Relaxed structures: Gd3InO

In Gd3InO, every Gd atom was replaced by La or Sm. Each began in the structure of Gd3InO, and the atoms and the lattice relaxed within its symmetry.

Gd3InO (Pm-3m), spin-polarized, relaxed in BEEF-vdW (VASP):
{"group": "Pm-3m", "cell": {"a": 4.889}, "sites": [["Gd", "3c", 0, 0.5, 0.5], ["In", "1a", 0, 0, 0], ["O", "1b", 0.5, 0.5, 0.5]]}

Gd3InO (Pm-3m), spin-polarized, relaxed in r2SCAN (VASP):
{"group": "Pm-3m", "cell": {"a": 4.848}, "sites": [["Gd", "3c", 0, 0.5, 0.5], ["In", "1a", 0, 0, 0], ["O", "1b", 0.5, 0.5, 0.5]]}

La3InO (Pm-3m), relaxed in BEEF-vdW (VASP):
{"group": "Pm-3m", "cell": {"a": 5.117}, "sites": [["In", "1a", 0, 0, 0], ["La", "3c", 0, 0.5, 0.5], ["O", "1b", 0.5, 0.5, 0.5]]}

Sm3InO (Pm-3m), spin-polarized, relaxed in BEEF-vdW (VASP):
{"group": "Pm-3m", "cell": {"a": 5.062}, "sites": [["In", "1a", 0, 0, 0], ["O", "1b", 0.5, 0.5, 0.5], ["Sm", "3c", 0, 0.5, 0.5]]}

Sm3InO (Pm-3m), spin-polarized, relaxed in r2SCAN (VASP):
{"group": "Pm-3m", "cell": {"a": 5.011}, "sites": [["In", "1a", 0, 0, 0], ["O", "1b", 0.5, 0.5, 0.5], ["Sm", "3c", 0, 0.5, 0.5]]}

La3InO (Pm-3m), held on the lattice of Gd3InO, relaxed in PBEsol (VASP):
{"group": "Pm-3m", "cell": {"a": 4.777}, "sites": [["In", "1a", 0, 0, 0], ["La", "3c", 0, 0.5, 0.5], ["O", "1b", 0.5, 0.5, 0.5]]}

La3InO (Pm-3m), held on the lattice of Gd3InO, relaxed in BEEF-vdW (VASP):
{"group": "Pm-3m", "cell": {"a": 4.889}, "sites": [["In", "1a", 0, 0, 0], ["La", "3c", 0, 0.5, 0.5], ["O", "1b", 0.5, 0.5, 0.5]]}

La3InO (Pm-3m), held on the lattice of Gd3InO, relaxed in r2SCAN (VASP):
{"group": "Pm-3m", "cell": {"a": 4.847}, "sites": [["In", "1a", 0, 0, 0], ["La", "3c", 0, 0.5, 0.5], ["O", "1b", 0.5, 0.5, 0.5]]}
